Relaxed point defects in ScGa3N4 (Cm)

Each is one defect in a periodic cell, named by the atoms that it adds and removes. Nearby atoms may have rearranged, and its site needn't be the most stable one. Unless it was free, the lattice is the bulk crystal's, which may come from another functional.

One interstitial Pd atom (Ga27N36PdSc9, charge +2), loosely relaxed in r2SCAN:
73
Lattice="0 -9.7899 0 9.2355 0 4.9782 -8.6454 -4.8949 4.9918" pbc="T T T"
Sc 0.017 -3.388 0.02
N 0.107 -8.391 1.051
N 0.117 -1.749 1.198
N 0.132 -5.016 1.289
N 2.77 -6.555 1.521
Ga 1.968 -8.442 1.906
Ga 1.837 -1.658 2.066
Ga 2.025 -4.698 2.21
Ga -1.405 -8.298 2.352
Ga -1.357 -1.636 2.438
Pd 0.661 -6.603 2.477
Ga -1.468 -4.794 2.453
N -1.249 -9.804 3.514
N 4.708 -8.189 3.488
N -1.146 -6.509 3.467
N 4.723 -4.883 3.486
N -1.225 -3.236 3.548
N 4.758 -1.651 3.537
N 1.371 -8.069 3.917
N -4.533 -13.03 4.026
N 1.422 -11.332 3.976
N -4.544 -9.794 3.991
N 7.342 -9.786 3.976
N -4.476 -6.547 3.961
N 7.339 -6.519 3.974
N 7.416 -3.271 4.013
N 1.548 -4.694 4.157
Ga -5.438 -4.919 4.448
Ga -5.53 -11.404 4.494
Ga 0.418 -9.74 4.497
Ga -5.469 -8.154 4.488
Ga 6.392 -8.169 4.48
Ga 6.412 -4.883 4.484
Ga 6.427 -1.645 4.524
Ga 0.457 -3.146 4.558
Ga 0.586 -6.316 4.803
Sc 3.234 -8.149 4.931
Sc -2.632 -6.538 4.94
Sc -2.705 -13.04 5.006
Sc 3.26 -11.397 4.969
Sc -2.717 -9.786 4.984
Sc 3.395 -4.836 5.079
N -2.604 -11.405 6.199
N 3.37 -9.754 6.163
N -2.541 -8.135 6.175
N 3.375 -6.556 6.173
N -2.549 -4.924 6.159
N 3.399 -3.182 6.231
N -5.697 -5.044 6.433
N 0.134 -13.007 6.52
N 6.123 -11.402 6.493
N 0.15 -9.754 6.476
N 6.098 -8.163 6.454
N -5.736 -8.105 6.474
N 6.056 -4.869 6.468
N 0.16 -6.492 6.624
Ga 5.094 -9.792 7.043
Ga 5.121 -6.55 7.029
Ga -0.863 -11.381 7.055
Ga -0.839 -8.153 7.087
Ga -0.863 -4.84 7.083
Ga 5.111 -3.2 7.087
Ga 1.916 -9.774 7.416
Ga -3.982 -8.13 7.431
Ga -3.974 -4.953 7.437
Ga 1.916 -3.248 7.433
Ga -4.049 -11.434 7.458
Ga 1.969 -6.538 7.478
N 2.023 -11.395 8.497
N 2.056 -8.161 8.532
N 2.107 -4.889 8.479
Sc 0.563 -5.088 9.837
Sc 0.527 -11.546 9.87

One interstitial Pd atom (Ga27N36PdSc9, charge +4), loosely relaxed in r2SCAN:
73
Lattice="0 -9.7899 0 9.2355 0 4.9782 -8.6454 -4.8949 4.9918" pbc="T T T"
Sc 0.005 -6.544 0.027
Sc 0.009 -3.225 0.028
N 0.107 -4.885 1.191
N 0.163 -8.233 1.286
N 0.168 -1.536 1.29
N 2.771 -9.776 1.52
Ga 2.123 -7.923 2.029
Ga 2.119 -1.842 2.026
Ga 1.836 -4.882 2.063
Ga -1.495 -8.038 2.429
Ga -1.396 -4.883 2.426
Ga -1.494 -1.732 2.43
Pd 0.707 -9.777 2.529
N -1.11 -9.778 3.446
N 4.686 -8.12 3.489
N -1.258 -6.495 3.513
N -1.257 -3.272 3.515
N 4.691 -1.647 3.494
N 4.784 -4.883 3.554
N 1.382 -11.329 3.933
N 7.322 -9.773 3.949
N 1.384 -8.22 3.931
N -4.553 -13.05 3.996
N -4.475 -9.775 3.958
N -4.551 -6.498 3.997
N 7.405 -6.54 4.035
N 1.424 -4.88 3.968
N 7.409 -3.217 4.036
Ga -5.535 -4.88 4.444
Ga -5.452 -11.389 4.457
Ga -5.45 -8.16 4.456
Ga 6.384 -8.134 4.489
Ga 0.407 -6.482 4.493
Ga 6.455 -4.879 4.54
Ga 0.409 -3.277 4.495
Ga 6.386 -1.625 4.491
Ga 0.528 -9.77 4.912
Sc -2.729 -13.046 4.995
Sc 3.271 -11.413 4.994
Sc -2.64 -9.78 4.956
Sc 3.273 -8.144 4.996
Sc -2.728 -6.514 4.995
Sc 3.272 -4.883 4.974
N -2.537 -11.383 6.174
N 3.32 -9.781 6.196
N -2.537 -8.177 6.175
N 3.356 -6.522 6.176
N -2.603 -4.886 6.19
N 3.357 -3.246 6.176
N -5.699 -11.284 6.447
N -5.698 -8.269 6.445
N 0.147 -13.027 6.464
N 6.055 -8.137 6.461
N 0.145 -6.525 6.464
N 6.093 -4.879 6.49
N 6.06 -1.622 6.462
N 0.137 -9.775 6.704
Ga 5.087 -9.776 7.025
Ga -0.853 -4.881 7.022
Ga -0.856 -11.448 7.119
Ga -0.856 -8.104 7.12
Ga 5.08 -6.484 7.05
Ga 5.081 -3.273 7.05
Ga 1.903 -13.03 7.417
Ga -3.958 -11.346 7.445
Ga -3.959 -8.208 7.446
Ga 1.9 -6.529 7.415
Ga -4 -4.886 7.479
Ga 1.942 -9.781 7.55
N 2.01 -4.885 8.472
N 2.051 -11.432 8.553
N 2.052 -8.127 8.551
Sc 0.508 -4.886 9.822

One interstitial Pd atom (Ga27N36PdSc9), loosely relaxed in r2SCAN:
73
Lattice="0 -9.7899 0 9.2355 0 4.9782 -8.6454 -4.8949 4.9918" pbc="T T T"
N -0.117 -8.268 1.162
N -0.084 -4.829 1.197
N 0.092 -1.659 1.259
N 2.775 -0.081 1.495
Ga 1.713 -4.887 2.024
Ga 1.578 -8.326 2.054
Ga 1.83 -1.697 2.102
Pd 3.673 -7.205 2.175
Ga -1.441 -8.188 2.52
Ga -1.415 -4.894 2.548
Ga -1.394 -1.663 2.477
N 4.719 -1.614 3.51
N -1.284 -9.827 3.556
N 4.917 -8.2 3.614
N -1.239 -6.55 3.551
N -1.294 -3.266 3.599
N 4.958 -4.721 3.681
N 1.398 -4.919 3.946
N -4.582 -13.049 3.979
N -4.561 -9.827 3.974
N 1.331 -8.219 3.982
N -4.534 -6.544 3.995
N 7.38 -6.489 3.984
N 1.405 -1.666 4.018
Ga -5.609 -11.427 4.351
Ga 0.411 -9.832 4.518
Ga -5.485 -8.179 4.513
Ga 0.453 -6.554 4.504
Ga -5.505 -4.917 4.511
Ga 0.434 -3.301 4.5
Ga 6.406 -1.615 4.5
Ga 6.578 -8.232 4.646
Ga 6.619 -4.723 4.728
Sc 3.254 -8.154 4.867
Sc 3.293 -4.938 4.877
Sc -2.736 -9.808 5.012
Sc -8.604 -8.13 4.982
Sc -2.709 -6.524 4.991
Sc 3.257 -1.653 4.979
Sc -2.772 -12.998 5.069
Sc -8.491 -11.431 5.071
N -6.505 -11.409 6.063
N 3.411 -9.767 6.117
N 3.373 -6.548 6.129
N 3.403 -3.331 6.125
N -2.277 -11.374 6.202
N -2.575 -8.16 6.195
N -2.58 -4.891 6.191
N 0.207 -9.729 6.479
N -5.811 -8.215 6.509
N 6.085 -8.163 6.537
N 0.153 -6.53 6.479
N 0.206 -3.349 6.468
N 6.093 -1.646 6.478
N 6.099 -4.902 6.584
Ga 5.101 -9.799 7.04
Ga 5.077 -6.54 7.049
Ga -0.522 -11.435 7.052
Ga -0.834 -8.15 7.052
Ga -0.845 -4.911 7.051
Ga 5.093 -3.276 7.058
Ga 1.957 -9.74 7.362
Ga 1.926 -6.544 7.398
Ga -4.046 -4.884 7.435
Ga 1.951 -3.346 7.366
Ga -4.025 -8.15 7.454
Ga -3.018 -11.225 7.925
N 1.941 -11.437 8.301
N 2.089 -8.163 8.485
N 2.067 -4.926 8.485
N -1.172 -8.059 8.98
N -1.223 -4.934 8.971
Sc 0.59 -4.983 9.94

One interstitial Pd atom (Ga27N36PdSc9, charge +1, atomic moments summing to 0.9 μB), loosely relaxed in r2SCAN:
73
Lattice="0 -9.7899 0 9.2355 0 4.9782 -8.6454 -4.8949 4.9918" pbc="T T T"
N -0.149 -8.259 1.143
N -0.071 -4.833 1.184
N 0.113 -1.639 1.249
Ga 1.517 -8.31 2.038
Ga 1.706 -4.854 2.021
Ga 1.839 -1.664 2.109
Pd 3.675 -7.252 2.168
Ga -1.457 -8.181 2.524
Ga -1.406 -4.897 2.537
Ga -1.377 -1.648 2.468
N -1.234 -6.545 3.549
N 4.718 -1.641 3.518
N -1.273 -9.816 3.557
N 4.916 -8.215 3.614
N -1.263 -3.261 3.572
N 4.912 -4.779 3.652
N 1.412 -4.916 3.943
N -4.575 -13.029 4
N 1.414 -11.438 4.016
N -4.565 -9.819 3.984
N 1.367 -8.192 3.964
N -4.537 -6.533 4.002
N 7.38 -6.499 3.984
Ga -5.619 -11.413 4.337
Ga 0.423 -9.816 4.511
Ga -5.49 -8.168 4.51
Ga 0.456 -6.542 4.504
Ga -5.498 -4.901 4.507
Ga 0.451 -3.291 4.491
Ga 6.404 -1.628 4.507
Ga 6.584 -8.248 4.661
Ga 6.594 -4.733 4.725
Sc 3.272 -8.167 4.909
Sc 3.28 -4.929 4.913
Sc -2.733 -13.028 5.026
Sc -2.734 -9.821 5.008
Sc -8.611 -8.122 4.979
Sc -2.706 -6.541 4.991
Sc 3.257 -1.655 4.989
Sc -8.514 -11.427 5.051
N -6.48 -11.405 6.086
N 3.407 -9.776 6.136
N 3.371 -6.549 6.141
N 3.413 -3.321 6.146
N -2.325 -11.413 6.204
N -2.58 -8.181 6.196
N -2.578 -4.9 6.183
N 0.196 -9.735 6.471
N -5.814 -8.186 6.506
N 6.073 -8.161 6.541
N 0.154 -6.536 6.477
N -5.841 -4.896 6.501
N 0.205 -3.349 6.46
N 6.103 -1.64 6.484
N 6.097 -4.897 6.584
Ga -0.526 -11.442 7.039
Ga -0.843 -4.918 7.041
Ga 5.103 -9.802 7.051
Ga -0.841 -8.153 7.051
Ga 5.075 -6.532 7.058
Ga 5.104 -3.264 7.068
Ga 1.944 -9.739 7.367
Ga -4.032 -8.166 7.446
Ga 1.922 -6.543 7.406
Ga 1.947 -3.343 7.371
Ga -4.007 -4.92 7.453
Ga -2.992 -11.266 7.944
N 1.933 -11.435 8.307
N 2.081 -8.163 8.487
N 2.071 -4.921 8.49
N -1.192 -8.08 8.981
N -1.238 -4.944 8.96
Sc 0.575 -4.98 9.919

One interstitial Pd atom (Ga27N36PdSc9, charge +3, atomic moments summing to 0.9 μB), loosely relaxed in r2SCAN:
73
Lattice="0 -9.7899 0 9.2355 0 4.9782 -8.6454 -4.8949 4.9918" pbc="T T T"
Sc 0 -6.551 0.039
Sc 0.001 -3.229 0.035
N 0.113 -4.889 1.196
N 0.144 -8.238 1.269
N 0.144 -1.545 1.263
Ga 2.125 -8.002 2.002
Ga 2.13 -1.762 1.979
Ga 1.843 -4.882 2.064
Ga -1.388 -4.884 2.429
Pd 0.659 -9.786 2.536
Ga -1.493 -8.073 2.466
Ga -1.494 -1.696 2.465
N 4.699 -8.139 3.508
N -1.242 -6.497 3.51
N 4.775 -4.884 3.549
N -1.247 -3.271 3.51
N 4.697 -1.629 3.508
N -1.272 -9.776 3.569
N 1.368 -11.326 3.929
N 1.375 -8.217 3.94
N -4.528 -13.033 3.972
N -4.532 -9.776 3.956
N -4.526 -6.515 3.973
N 7.403 -6.538 4.04
N 1.432 -4.877 3.97
N 7.402 -3.218 4.04
Ga -5.482 -4.879 4.429
Ga -5.472 -11.403 4.459
Ga -5.468 -8.149 4.453
Ga 6.396 -8.141 4.499
Ga 0.43 -6.491 4.485
Ga 6.452 -4.879 4.534
Ga 0.426 -3.264 4.482
Ga 6.393 -1.617 4.499
Ga 0.408 -9.763 4.88
Sc -2.711 -13.042 4.99
Sc 3.239 -11.399 4.978
Sc -2.751 -9.781 5.026
Sc 3.251 -8.158 4.986
Sc -2.707 -6.515 4.989
Sc 3.273 -4.881 4.976
N -2.544 -11.412 6.205
N 3.33 -9.783 6.199
N -2.544 -8.148 6.204
N 3.366 -6.529 6.165
N -2.555 -4.884 6.176
N 3.366 -3.234 6.164
N -5.717 -4.881 6.438
N 0.163 -13.022 6.463
N 6.072 -11.401 6.464
N -5.715 -11.314 6.457
N -5.713 -8.243 6.45
N 6.069 -8.149 6.464
N 0.161 -6.526 6.466
N 6.097 -4.88 6.486
N 0.134 -9.773 6.704
Ga 5.087 -9.778 7.033
Ga 5.094 -6.502 7.034
Ga -0.824 -4.878 7.016
Ga 5.093 -3.258 7.033
Ga -0.851 -11.449 7.126
Ga -0.853 -8.099 7.127
Ga 1.914 -6.525 7.412
Ga 1.914 -3.239 7.413
Ga -3.976 -11.373 7.464
Ga 1.939 -9.779 7.537
Ga -3.976 -8.186 7.463
Ga -3.963 -4.884 7.452
N 2.038 -11.434 8.549
N 2.041 -8.121 8.545
N 2.047 -4.882 8.469
N -1.306 -14.668 8.935
Sc 0.529 -4.889 9.818
